Relaxed structures from a DFT study of O2 on S's site in free-standing monolayer 2H-MoS2

They can include metastable forms and reference structures, such as a clean host or a free molecule. Learned potentials proposed many of the starting structures, and made any amorphous part.

A slab (Mo36O2S71, charge -1, net moment 1 μB), relaxed in r2SCAN+rVV10:
109
Lattice="19.0338 0 0 -9.5169 16.4837 0 0 0 19" pbc="T T F"
S 0.018 1.8 7.698
S 7.922 15.533 7.747
S 3.152 1.826 7.847
S 9.507 1.845 7.837
S 12.702 1.844 7.829
S 15.89 1.852 7.808
S 11.102 4.569 7.842
S 14.296 4.57 7.84
S -3.159 7.297 7.828
S 9.508 7.295 7.831
S 12.693 7.296 7.824
S 0.008 7.387 7.802
S -4.755 10.045 7.793
S 7.922 10.036 7.803
S 11.101 10.035 7.797
S -1.586 10.096 7.785
S 1.592 10.088 7.81
S 4.752 10.059 7.806
S -6.342 12.79 7.772
S -3.164 12.821 7.776
S 0.005 12.841 7.788
S 3.172 12.83 7.79
S 6.338 12.801 7.78
S 9.511 12.781 7.77
S -7.927 15.528 7.751
S -4.736 15.554 7.778
S -1.585 15.587 7.805
S 1.587 15.587 7.805
S 4.755 15.575 7.786
S 6.309 1.854 7.861
S -1.542 4.561 7.87
S 4.711 4.574 7.901
S 7.907 4.568 7.861
S 3.153 7.308 7.859
S 6.327 7.29 7.851
S 1.546 4.498 8.089
Mo -3.175 11 9.338
Mo -0.004 11.018 9.348
Mo 9.514 10.966 9.343
Mo 12.688 10.969 9.34
Mo -4.755 13.717 9.328
Mo -1.587 13.744 9.344
Mo 1.59 13.749 9.349
Mo 4.764 13.739 9.339
Mo 7.933 13.715 9.322
Mo 11.094 13.706 9.318
Mo -6.331 16.429 9.334
Mo 6.359 16.476 9.33
Mo 9.5 16.468 9.271
Mo 9.518 0.004 9.371
Mo 12.699 0.001 9.362
Mo -1.507 2.644 9.355
Mo 4.716 2.728 9.444
Mo 7.922 2.739 9.408
Mo 11.107 2.739 9.392
Mo 14.304 2.735 9.386
Mo -3.154 5.467 9.4
Mo 6.328 5.475 9.43
Mo 9.512 5.48 9.402
Mo 12.698 5.478 9.392
Mo 7.926 8.224 9.383
Mo 11.103 8.22 9.372
Mo 14.282 8.225 9.367
Mo -1.586 8.292 9.361
Mo 1.574 8.283 9.391
Mo 4.752 8.254 9.389
Mo 3.177 11.011 9.356
Mo 6.344 10.983 9.35
Mo -3.178 16.471 9.369
Mo 1.511 2.502 9.463
Mo 3.178 5.541 9.486
Mo -0.052 5.668 9.452
O -0.055 1.635 10.415
S 9.522 1.816 10.947
S 12.711 1.817 10.934
S 15.923 1.793 10.922
S -1.545 4.497 10.941
S 14.294 4.561 10.95
S -3.159 7.328 10.924
S 9.519 7.322 10.941
S 12.698 7.32 10.931
S -4.756 10.073 10.9
S -1.599 10.123 10.906
S 1.585 10.13 10.919
S 4.762 10.103 10.92
S 7.93 10.073 10.913
S 11.104 10.066 10.905
S -6.352 12.808 10.881
S -3.177 12.822 10.893
S -0.001 12.842 10.903
S 3.181 12.842 10.904
S 6.354 12.824 10.892
S 9.515 12.806 10.882
S -7.966 15.547 10.863
S -4.761 15.518 10.901
S -1.588 15.557 10.917
S 1.596 15.568 10.916
S 4.783 15.565 10.898
S 7.955 15.56 10.868
S 3.177 1.666 10.963
S 6.336 1.799 10.958
S 4.736 4.56 11.01
S 7.931 4.565 10.97
S 11.112 4.566 10.951
S 6.34 7.333 10.953
S 3.182 7.41 10.982
S -0.048 7.481 10.985
S 1.501 5.045 11.214
O 1.327 3.488 11.302

A slab (Mo36O2S71, charge -1, net moment 1 μB), relaxed in r2SCAN+rVV10:
109
Lattice="19.0338 0 0 -9.5169 16.4837 0 0 0 19" pbc="T T F"
S 0.027 1.834 7.67
S -6.346 12.801 7.744
S -3.165 12.815 7.749
S 9.51 12.795 7.745
S -7.94 15.549 7.724
S -4.741 15.558 7.749
S 7.929 15.553 7.724
S 3.145 1.845 7.832
S 9.51 1.844 7.805
S 12.7 1.844 7.794
S 6.317 1.854 7.825
S 15.886 1.861 7.778
S -1.561 4.571 7.819
S 7.913 4.574 7.83
S 11.098 4.574 7.809
S 14.282 4.573 7.803
S -3.17 7.3 7.791
S 0.009 7.337 7.796
S 3.167 7.314 7.827
S 6.334 7.303 7.822
S 9.508 7.304 7.801
S 12.687 7.306 7.789
S 7.925 10.049 7.776
S 11.098 10.048 7.767
S -4.76 10.051 7.762
S -1.583 10.076 7.759
S 1.591 10.072 7.785
S 4.757 10.066 7.78
S 0.005 12.828 7.761
S 3.174 12.826 7.765
S 6.341 12.814 7.755
S -1.582 15.582 7.775
S 1.588 15.583 7.776
S 4.757 15.577 7.759
S 4.729 4.581 7.868
S 1.59 4.521 8.019
Mo 19.016 0.016 9.248
Mo 9.519 0.001 9.339
Mo 12.699 0.004 9.33
Mo 15.879 0.001 9.301
Mo -1.515 2.691 9.319
Mo 14.295 2.743 9.35
Mo 11.102 8.231 9.34
Mo 14.275 8.23 9.333
Mo -1.595 8.264 9.329
Mo -3.176 10.989 9.308
Mo -0.003 11.003 9.32
Mo 3.177 11.003 9.329
Mo 6.347 10.995 9.323
Mo 9.515 10.978 9.315
Mo 12.687 10.978 9.309
Mo -4.757 13.72 9.297
Mo -1.586 13.736 9.313
Mo 1.589 13.744 9.32
Mo 4.766 13.742 9.312
Mo 7.933 13.734 9.296
Mo 11.093 13.723 9.291
Mo -6.342 16.433 9.3
Mo -3.176 16.475 9.334
Mo 1.493 2.579 9.437
Mo 4.736 2.737 9.407
Mo 7.924 2.74 9.374
Mo 11.11 2.742 9.358
Mo 6.337 5.485 9.398
Mo 9.514 5.487 9.369
Mo 12.694 5.486 9.356
Mo 15.868 5.473 9.361
Mo -0.039 5.568 9.409
Mo 7.929 8.234 9.353
Mo 1.583 8.26 9.362
Mo 4.758 8.262 9.361
Mo 3.198 5.553 9.457
O -0.061 1.692 10.378
S -6.353 12.817 10.85
S -7.972 15.567 10.836
S 7.958 15.583 10.841
S 3.172 1.687 10.897
S 6.342 1.8 10.924
S 9.524 1.817 10.911
S 12.71 1.82 10.901
S 15.921 1.81 10.882
S -1.568 4.516 10.914
S 7.939 4.569 10.935
S 11.11 4.572 10.915
S 14.282 4.565 10.912
S -3.172 7.326 10.891
S 6.346 7.342 10.922
S 9.521 7.329 10.908
S 12.694 7.327 10.897
S -0.048 7.417 10.927
S -4.76 10.075 10.868
S -1.597 10.1 10.873
S 1.582 10.111 10.889
S 4.766 10.108 10.892
S 7.934 10.084 10.883
S 11.104 10.077 10.874
S -3.178 12.817 10.859
S -0.002 12.831 10.871
S 3.181 12.839 10.873
S 6.356 12.836 10.865
S 9.515 12.819 10.853
S -4.764 15.525 10.864
S -1.587 15.555 10.881
S 1.596 15.567 10.883
S 4.783 15.571 10.866
S 4.755 4.561 10.977
S 3.193 7.416 10.954
S 1.541 5.046 11.195
O 1.385 3.489 11.33

A slab (Mo36O2S71, charge -1, net moment 1 μB), relaxed in r2SCAN+rVV10:
109
Lattice="19.0338 0 0 -9.5169 16.4837 0 0 0 19" pbc="T T F"
O 0.007 0.882 7.631
S -0.018 2.433 7.824
S 15.854 1.836 7.904
S 3.169 1.842 8.109
S 12.674 1.845 8.12
S -1.625 4.723 8.104
S 1.637 4.722 8.142
S -7.859 15.402 8.106
S 7.858 15.403 8.082
S 4.751 15.536 8.112
S 6.352 1.835 8.177
S 9.515 1.837 8.184
S 4.767 4.609 8.206
S 7.93 4.59 8.22
S 11.093 4.592 8.202
S 14.259 4.605 8.151
S 12.684 7.33 8.238
S -3.184 7.379 8.211
S 0.003 7.385 8.216
S 3.185 7.375 8.238
S -4.758 10.069 8.245
S -1.587 10.092 8.238
S 1.59 10.091 8.242
S 9.516 12.749 8.211
S -6.324 12.758 8.214
S -3.166 12.807 8.218
S 0 12.817 8.218
S 3.17 12.808 8.211
S 6.325 12.755 8.205
S -4.739 15.542 8.162
S -1.583 15.559 8.189
S 1.575 15.556 8.167
S 6.346 7.334 8.255
S 9.514 7.327 8.254
S 7.927 10.048 8.26
S 11.104 10.047 8.258
S 4.758 10.067 8.253
Mo 17.335 2.825 9.535
Mo 9.51 16.35 9.514
Mo 15.88 0.061 9.56
Mo 14.344 2.703 9.6
Mo 1.598 2.848 9.616
Mo 6.341 0 9.728
Mo 9.523 0.003 9.735
Mo 12.709 0.008 9.676
Mo 4.744 2.742 9.712
Mo 7.931 2.743 9.749
Mo 11.121 2.745 9.724
Mo -3.177 5.517 9.72
Mo -0.01 5.518 9.721
Mo 4.767 13.749 9.734
Mo 7.907 13.701 9.73
Mo 11.116 13.689 9.741
Mo -6.371 16.473 9.655
Mo 3.177 5.53 9.766
Mo 6.343 5.488 9.784
Mo 9.52 5.482 9.783
Mo 12.696 5.47 9.754
Mo -4.758 8.241 9.794
Mo 4.759 8.249 9.813
Mo 7.929 8.229 9.817
Mo 11.107 8.222 9.81
Mo -1.593 8.258 9.783
Mo 1.587 8.264 9.794
Mo -3.173 10.993 9.794
Mo 0.002 11.004 9.792
Mo 3.174 11.001 9.797
Mo 6.339 10.976 9.805
Mo 9.514 10.965 9.806
Mo 12.696 10.969 9.804
Mo -4.76 13.731 9.755
Mo -1.585 13.745 9.764
Mo 1.593 13.75 9.754
O 15.889 1.831 10.62
S -0.081 1.796 10.964
S 3.104 1.832 11.211
S 12.784 1.832 11.221
S -1.606 4.523 11.235
S 14.321 4.479 11.244
S -7.984 15.588 11.198
S 7.919 15.639 11.162
S 4.837 15.661 11.205
S 6.321 1.825 11.282
S 9.54 1.829 11.29
S 4.741 4.547 11.306
S 11.125 4.543 11.311
S 1.558 4.574 11.271
S 7.93 4.552 11.328
S -3.169 7.301 11.327
S -0.01 7.313 11.32
S 12.705 7.281 11.342
S -1.585 10.083 11.347
S -6.341 12.827 11.328
S -3.174 12.844 11.327
S 6.335 12.847 11.319
S 9.506 12.836 11.319
S 0.008 12.852 11.325
S 3.187 12.867 11.317
S -4.801 15.598 11.26
S -1.589 15.589 11.296
S 1.625 15.602 11.274
S 3.161 7.328 11.355
S 6.34 7.304 11.363
S 9.522 7.297 11.361
S -4.749 10.067 11.357
S 1.584 10.092 11.353
S 4.751 10.085 11.365
S 7.926 10.066 11.369
S 11.107 10.058 11.365

A slab (Mo36O2S71, charge -1, net moment 1 μB), relaxed in r2SCAN+rVV10:
109
Lattice="19.0338 0 0 -9.5169 16.4837 0 0 0 19" pbc="T T F"
S -0.02 1.812 7.183
S 3.186 1.83 7.342
S -1.614 4.559 7.337
S 6.347 1.831 7.404
S 9.517 1.831 7.418
S 12.688 1.832 7.405
S 15.853 1.838 7.353
S 1.598 4.574 7.357
S 4.786 4.571 7.376
S 7.94 4.575 7.417
S 11.103 4.578 7.421
S 14.265 4.578 7.399
S -3.175 7.32 7.402
S 3.18 7.347 7.377
S 6.35 7.326 7.412
S 9.519 7.323 7.423
S 12.689 7.322 7.419
S -0.004 7.35 7.363
S -4.761 10.068 7.416
S -1.59 10.077 7.406
S 1.586 10.081 7.403
S 4.762 10.078 7.408
S 7.933 10.068 7.415
S 11.104 10.068 7.418
S -6.347 12.815 7.404
S -3.174 12.819 7.411
S -0.003 12.822 7.411
S 3.171 12.82 7.406
S 6.347 12.818 7.4
S 9.516 12.808 7.396
S -7.94 15.556 7.353
S -4.754 15.561 7.387
S -1.585 15.566 7.412
S 1.583 15.569 7.41
S 4.749 15.562 7.385
S 7.934 15.551 7.351
Mo -0.007 0.066 8.847
Mo -1.523 2.702 8.846
Mo 1.518 2.675 8.831
Mo 3.154 0.009 8.909
Mo 15.876 0.005 8.91
Mo 4.738 2.748 8.936
Mo 14.293 2.743 8.943
Mo -0.028 5.49 8.882
Mo 3.2 5.5 8.91
Mo 15.874 5.468 8.939
Mo -1.58 8.234 8.946
Mo 1.585 8.233 8.938
Mo 7.939 13.747 8.939
Mo 11.092 13.748 8.941
Mo 6.335 0 8.955
Mo 9.516 -0.001 8.968
Mo 12.697 0.001 8.954
Mo 7.926 2.744 8.969
Mo 11.109 2.743 8.97
Mo 6.343 5.486 8.959
Mo 9.518 5.492 8.976
Mo 12.695 5.489 8.969
Mo -4.754 8.233 8.967
Mo 4.753 8.242 8.955
Mo 7.931 8.24 8.971
Mo 11.105 8.239 8.976
Mo -6.346 10.991 8.967
Mo -3.174 10.987 8.965
Mo -0.002 10.987 8.96
Mo 3.174 10.989 8.96
Mo 6.348 10.994 8.963
Mo 9.517 10.99 8.965
Mo -4.767 13.74 8.955
Mo -1.589 13.736 8.965
Mo 1.587 13.736 8.963
Mo 4.764 13.74 8.951
O -0.004 1.818 9.912
S 1.566 4.516 10.342
S 3.085 1.839 10.456
S 6.314 1.833 10.506
S 9.515 1.829 10.523
S 12.716 1.828 10.51
S 15.943 1.834 10.456
S -1.539 4.5 10.454
S 4.734 4.568 10.497
S 7.924 4.574 10.523
S 11.111 4.574 10.527
S 14.298 4.563 10.506
S -3.154 7.299 10.502
S 0.002 7.287 10.48
S 3.162 7.304 10.493
S 6.335 7.322 10.515
S 9.515 7.325 10.529
S 12.699 7.319 10.525
S -4.758 10.069 10.52
S -1.584 10.06 10.511
S 1.586 10.059 10.505
S 4.757 10.073 10.514
S 7.931 10.077 10.521
S 11.103 10.079 10.524
S -6.359 12.839 10.508
S -3.182 12.825 10.514
S -0.001 12.818 10.516
S 3.18 12.823 10.512
S 6.357 12.84 10.506
S 9.514 12.84 10.503
S -7.978 15.632 10.455
S -4.793 15.584 10.492
S -1.597 15.569 10.516
S 1.595 15.57 10.515
S 4.786 15.581 10.491
S 7.973 15.627 10.456
O 1.554 4.507 11.817

A slab (Mo36O2S71, charge -2, net moment 2 μB), relaxed in r2SCAN+rVV10:
109
Lattice="19.0338 0 0 -9.5169 16.4837 0 0 0 19" pbc="T T F"
S 0.01 1.791 7.705
S 12.702 1.844 7.842
S 15.885 1.85 7.82
S -3.157 7.294 7.844
S 9.508 7.292 7.847
S 12.695 7.293 7.839
S 0.01 7.387 7.819
S -4.754 10.04 7.807
S 7.921 10.033 7.817
S 11.101 10.031 7.81
S -1.584 10.094 7.798
S 1.59 10.09 7.824
S 4.751 10.062 7.819
S -6.342 12.787 7.784
S -3.164 12.818 7.788
S 0.005 12.839 7.799
S 3.171 12.83 7.801
S 6.334 12.8 7.79
S 9.511 12.777 7.781
S -7.932 15.524 7.763
S -4.734 15.55 7.791
S 7.915 15.527 7.754
S -1.582 15.586 7.818
S 1.586 15.587 7.817
S 4.751 15.573 7.796
S 3.158 1.819 7.86
S 9.509 1.844 7.853
S 6.311 1.852 7.877
S -1.536 4.561 7.889
S 4.709 4.573 7.923
S 7.906 4.569 7.88
S 11.102 4.568 7.859
S 14.299 4.568 7.857
S 3.154 7.319 7.872
S 6.324 7.292 7.87
S 1.553 4.491 8.127
Mo -3.173 10.997 9.349
Mo -4.755 13.713 9.337
Mo 4.763 13.738 9.348
Mo 7.928 13.712 9.33
Mo 11.095 13.703 9.327
Mo -6.331 16.422 9.344
Mo 6.356 16.472 9.338
Mo 9.488 16.46 9.278
Mo 9.519 0.001 9.383
Mo 12.697 0.001 9.372
Mo -1.508 2.633 9.365
Mo 7.921 2.734 9.423
Mo 11.111 2.737 9.406
Mo 14.302 2.732 9.399
Mo -3.153 5.468 9.416
Mo 6.327 5.477 9.446
Mo 9.514 5.479 9.417
Mo 12.7 5.476 9.406
Mo 7.925 8.221 9.396
Mo 11.104 8.217 9.385
Mo 14.285 8.221 9.381
Mo -1.586 8.291 9.375
Mo 1.576 8.287 9.407
Mo 4.748 8.262 9.404
Mo -0.004 11.02 9.36
Mo 3.177 11.013 9.368
Mo 6.342 10.986 9.361
Mo 9.514 10.963 9.353
Mo 12.69 10.967 9.35
Mo -1.585 13.74 9.354
Mo 1.588 13.748 9.359
Mo -3.175 16.471 9.38
Mo 1.5 2.472 9.474
Mo 4.72 2.717 9.459
Mo 3.186 5.568 9.506
Mo -0.047 5.674 9.47
O -0.071 1.621 10.429
S 12.712 1.814 10.946
S 15.92 1.789 10.931
S -3.158 7.327 10.939
S 12.7 7.319 10.943
S -4.755 10.071 10.91
S -1.598 10.124 10.917
S 1.583 10.135 10.931
S 4.762 10.109 10.932
S 7.93 10.074 10.922
S 11.105 10.065 10.915
S -6.352 12.806 10.889
S -3.177 12.82 10.901
S -0.001 12.842 10.913
S 3.181 12.844 10.913
S 6.351 12.825 10.901
S 9.514 12.804 10.888
S -7.972 15.543 10.869
S -4.76 15.513 10.908
S -1.586 15.555 10.926
S 1.596 15.566 10.925
S 4.781 15.562 10.906
S 7.949 15.554 10.876
S 3.18 1.659 10.971
S 6.338 1.793 10.971
S 9.524 1.813 10.958
S -1.541 4.492 10.951
S 4.735 4.555 11.021
S 7.931 4.564 10.983
S 11.113 4.565 10.964
S 14.296 4.557 10.963
S 6.336 7.336 10.965
S 9.519 7.32 10.953
S 3.183 7.427 11.002
S -0.046 7.483 11.002
S 1.512 5.044 11.224
O 1.337 3.483 11.295

A slab (Mo36O2S71, charge -2), relaxed in r2SCAN+rVV10:
109
Lattice="19.0338 0 0 -9.5169 16.4837 0 0 0 19" pbc="T T F"
S 0.01 1.783 7.717
S 15.883 1.845 7.827
S 0.017 7.408 7.806
S -4.749 10.035 7.819
S 7.919 10.025 7.827
S 11.103 10.025 7.822
S -1.582 10.105 7.803
S 1.591 10.1 7.828
S 4.746 10.056 7.829
S -6.338 12.782 7.792
S -3.162 12.823 7.793
S 0.004 12.849 7.807
S 3.17 12.832 7.809
S 6.335 12.794 7.8
S 9.51 12.77 7.788
S -7.922 15.516 7.768
S 7.918 15.521 7.764
S -4.735 15.552 7.796
S -1.586 15.591 7.827
S 1.584 15.592 7.828
S 4.751 15.573 7.808
S 3.153 1.819 7.861
S 9.502 1.848 7.864
S 12.7 1.846 7.858
S 6.304 1.857 7.887
S -1.533 4.544 7.91
S 4.693 4.575 7.934
S 7.898 4.567 7.891
S 11.1 4.568 7.874
S 14.3 4.567 7.872
S -3.142 7.29 7.864
S 3.145 7.31 7.888
S 6.321 7.285 7.88
S 9.506 7.288 7.86
S 12.7 7.287 7.854
S 1.51 4.496 8.148
Mo -4.75 13.716 9.345
Mo 7.932 13.705 9.339
Mo 11.093 13.696 9.333
Mo 6.357 16.472 9.35
Mo 9.499 16.45 9.286
Mo 9.514 0.007 9.395
Mo 12.695 0.001 9.385
Mo 17.52 2.61 9.378
Mo 7.917 2.737 9.435
Mo 11.101 2.737 9.42
Mo 14.308 2.729 9.414
Mo -3.146 5.448 9.435
Mo 9.506 5.477 9.431
Mo 12.698 5.474 9.422
Mo -4.743 8.216 9.393
Mo 7.922 8.216 9.409
Mo 11.106 8.211 9.399
Mo -1.556 8.311 9.384
Mo 1.565 8.299 9.415
Mo 4.748 8.254 9.415
Mo -3.17 11.007 9.357
Mo -0.005 11.029 9.368
Mo 3.173 11.017 9.377
Mo 6.341 10.978 9.371
Mo 9.511 10.959 9.364
Mo 12.692 10.962 9.36
Mo -1.589 13.746 9.363
Mo 4.761 13.734 9.358
Mo 1.591 13.753 9.369
Mo -6.326 16.426 9.352
Mo -3.183 16.472 9.39
Mo 1.518 2.467 9.478
Mo 4.704 2.719 9.471
Mo 3.162 5.55 9.518
Mo 6.318 5.475 9.46
Mo -0.081 5.731 9.485
O -0.055 1.608 10.433
S -3.14 7.327 10.944
S -4.75 10.07 10.919
S -1.596 10.136 10.929
S 1.583 10.145 10.944
S 4.757 10.105 10.942
S 7.928 10.068 10.934
S 11.106 10.062 10.925
S -6.35 12.803 10.896
S -3.176 12.825 10.912
S -0.002 12.85 10.923
S 3.18 12.845 10.924
S 6.353 12.82 10.91
S 9.515 12.799 10.899
S -7.962 15.536 10.877
S -4.762 15.514 10.92
S 7.954 15.547 10.885
S -1.592 15.558 10.937
S 1.593 15.569 10.937
S 4.781 15.561 10.917
S 3.173 1.653 10.993
S 6.329 1.796 10.983
S 9.516 1.815 10.973
S 12.709 1.814 10.958
S 15.917 1.78 10.95
S -1.531 4.471 10.962
S 4.716 4.557 11.036
S 7.922 4.562 10.998
S 11.109 4.564 10.979
S 14.296 4.553 10.981
S 6.332 7.331 10.98
S 9.517 7.318 10.967
S 12.705 7.315 10.957
S 3.174 7.418 11.009
S -0.041 7.515 11.033
S 1.458 5.055 11.22
O 1.322 3.489 11.283

A slab (Mo36O2S71, charge -2, net moment 2 μB), relaxed in r2SCAN+rVV10:
109
Lattice="19.0338 0 0 -9.5169 16.4837 0 0 0 19" pbc="T T F"
O 0.038 1.85 7.235
S 15.864 1.833 8.445
S 9.517 1.837 8.639
S 12.686 1.844 8.592
S -1.574 4.573 8.603
S 1.593 4.583 8.645
S 11.097 4.585 8.637
S 14.266 4.575 8.6
S -3.173 7.331 8.625
S 0.004 7.322 8.644
S 12.685 7.324 8.642
S -4.761 10.074 8.645
S -1.585 10.074 8.643
S -6.345 12.82 8.647
S -3.173 12.821 8.645
S 0 12.819 8.642
S 3.176 12.819 8.638
S 6.345 12.814 8.638
S 9.513 12.823 8.647
S -7.928 15.568 8.633
S -4.76 15.571 8.649
S -1.588 15.57 8.643
S 1.58 15.566 8.619
S 4.769 15.562 8.595
S 7.923 15.564 8.602
S 0 1.846 8.713
S 3.172 1.837 8.65
S 6.345 1.836 8.655
S 4.759 4.58 8.664
S 7.928 4.582 8.658
S 3.175 7.328 8.659
S 6.345 7.326 8.664
S 9.515 7.328 8.658
S 1.589 10.072 8.651
S 4.76 10.072 8.656
S 7.931 10.072 8.658
S 11.099 10.073 8.654
Mo 12.704 0.01 10.145
Mo 15.858 0.076 10.098
Mo 14.336 2.704 10.095
Mo 17.35 2.727 10.117
Mo 3.165 0.004 10.198
Mo 6.347 0.001 10.2
Mo 9.525 0.004 10.185
Mo 4.756 2.743 10.21
Mo 7.938 2.747 10.203
Mo 11.12 2.748 10.177
Mo 1.6 2.767 10.206
Mo -0.008 5.481 10.188
Mo 3.166 5.497 10.21
Mo 6.345 5.495 10.215
Mo 9.521 5.493 10.204
Mo 12.698 5.479 10.18
Mo 15.864 5.478 10.155
Mo -1.588 8.235 10.188
Mo 1.583 8.24 10.203
Mo 4.759 8.244 10.212
Mo 7.932 8.243 10.213
Mo 11.107 8.238 10.204
Mo 14.276 8.234 10.188
Mo -6.345 10.989 10.2
Mo -3.172 10.988 10.195
Mo 0.001 10.99 10.197
Mo 3.174 10.996 10.201
Mo 6.344 10.995 10.203
Mo 9.515 10.996 10.206
Mo -7.933 13.744 10.194
Mo -4.758 13.736 10.197
Mo -1.584 13.738 10.194
Mo 1.592 13.743 10.184
Mo 4.766 13.752 10.178
Mo 7.916 13.754 10.184
Mo 9.499 16.459 10.177
O 15.839 1.823 11.174
S -0.076 1.839 11.691
S 9.543 1.831 11.74
S 12.762 1.835 11.693
S -1.621 4.529 11.712
S 14.308 4.507 11.695
S 11.123 4.567 11.74
S -3.174 7.298 11.726
S -0.013 7.312 11.743
S 12.702 7.305 11.742
S -4.756 10.065 11.745
S -1.588 10.067 11.744
S -6.348 12.824 11.747
S -3.17 12.82 11.746
S 0.008 12.828 11.742
S 3.182 12.843 11.739
S 6.34 12.842 11.741
S 9.504 12.843 11.744
S -7.943 15.573 11.745
S -4.761 15.569 11.747
S -1.574 15.571 11.743
S 1.614 15.584 11.721
S 4.794 15.631 11.693
S 7.868 15.624 11.711
S 3.168 1.824 11.762
S 6.352 1.829 11.755
S 1.569 4.59 11.76
S 4.754 4.576 11.762
S 7.939 4.575 11.759
S 3.167 7.33 11.76
S 6.345 7.328 11.765
S 9.524 7.323 11.759
S 1.585 10.078 11.751
S 4.757 10.083 11.757
S 7.93 10.082 11.759
S 11.105 10.074 11.754

A slab (Mo36O2S71), relaxed in rev-vdW-DF2:
109
Lattice="19.0201 0 0 -9.5101 16.4719 0 0 0 19" pbc="T T F"
S -0.02 1.813 7.163
S 3.182 1.829 7.314
S 15.842 1.837 7.329
S -1.614 4.557 7.313
S 1.595 4.57 7.33
S 4.78 4.569 7.349
S -0.004 7.345 7.337
S -7.936 15.545 7.327
S 7.928 15.542 7.326
S 6.341 1.83 7.375
S 9.509 1.831 7.389
S 12.678 1.832 7.377
S 7.932 4.573 7.387
S 11.094 4.574 7.391
S 14.255 4.576 7.37
S -3.174 7.314 7.373
S 3.176 7.341 7.35
S 6.344 7.32 7.383
S 9.512 7.318 7.392
S 12.678 7.318 7.389
S -4.758 10.062 7.386
S -1.59 10.07 7.377
S 1.585 10.073 7.375
S 4.759 10.071 7.38
S 7.926 10.062 7.385
S 11.095 10.06 7.387
S -6.344 12.806 7.373
S -3.172 12.809 7.381
S -0.002 12.813 7.382
S 3.168 12.812 7.379
S 6.342 12.809 7.372
S 9.51 12.8 7.366
S -4.75 15.55 7.358
S -1.585 15.557 7.382
S 1.581 15.558 7.382
S 4.747 15.552 7.358
Mo -0.007 0.066 8.839
Mo -1.522 2.703 8.839
Mo 1.52 2.674 8.821
Mo 3.154 0.009 8.896
Mo 6.329 0 8.94
Mo 12.687 0.001 8.941
Mo 15.864 0.005 8.899
Mo 4.732 2.745 8.923
Mo 14.281 2.744 8.93
Mo -0.027 5.487 8.872
Mo 3.193 5.494 8.898
Mo 6.337 5.483 8.945
Mo 15.859 5.466 8.925
Mo -1.581 8.229 8.932
Mo 1.583 8.228 8.926
Mo 4.75 8.236 8.941
Mo -3.173 10.979 8.95
Mo -0.002 10.98 8.946
Mo 3.171 10.982 8.946
Mo 6.343 10.986 8.949
Mo 9.51 10.983 8.949
Mo -4.764 13.73 8.939
Mo 1.586 13.727 8.949
Mo 4.761 13.731 8.938
Mo 7.934 13.738 8.926
Mo 11.084 13.738 8.926
Mo 9.508 0 8.953
Mo 7.919 2.744 8.954
Mo 11.1 2.743 8.955
Mo 9.511 5.488 8.96
Mo 12.684 5.486 8.954
Mo -4.752 8.228 8.951
Mo 7.924 8.235 8.956
Mo 11.096 8.234 8.959
Mo -6.343 10.983 8.951
Mo -1.589 13.727 8.95
O -0.001 1.818 9.918
S 1.563 4.514 10.35
S 3.084 1.836 10.459
S 6.309 1.832 10.506
S 9.508 1.829 10.522
S 12.704 1.829 10.511
S 15.927 1.833 10.459
S -1.545 4.503 10.457
S 4.733 4.566 10.498
S 7.917 4.572 10.523
S 11.101 4.571 10.526
S 14.285 4.562 10.507
S -3.155 7.295 10.503
S 0.001 7.284 10.482
S 3.16 7.3 10.494
S 6.331 7.316 10.515
S 9.508 7.32 10.527
S 12.687 7.316 10.524
S -4.755 10.063 10.518
S -1.584 10.054 10.51
S 1.584 10.052 10.506
S 4.755 10.066 10.514
S 7.924 10.071 10.52
S 11.094 10.071 10.522
S -6.356 12.83 10.507
S -3.18 12.815 10.513
S -0.001 12.81 10.516
S 3.177 12.815 10.512
S 6.353 12.83 10.506
S 9.509 12.83 10.504
S -7.97 15.616 10.456
S -4.788 15.572 10.493
S -1.597 15.56 10.515
S 1.593 15.559 10.514
S 4.783 15.571 10.493
S 7.965 15.614 10.459
O 1.55 4.499 11.837
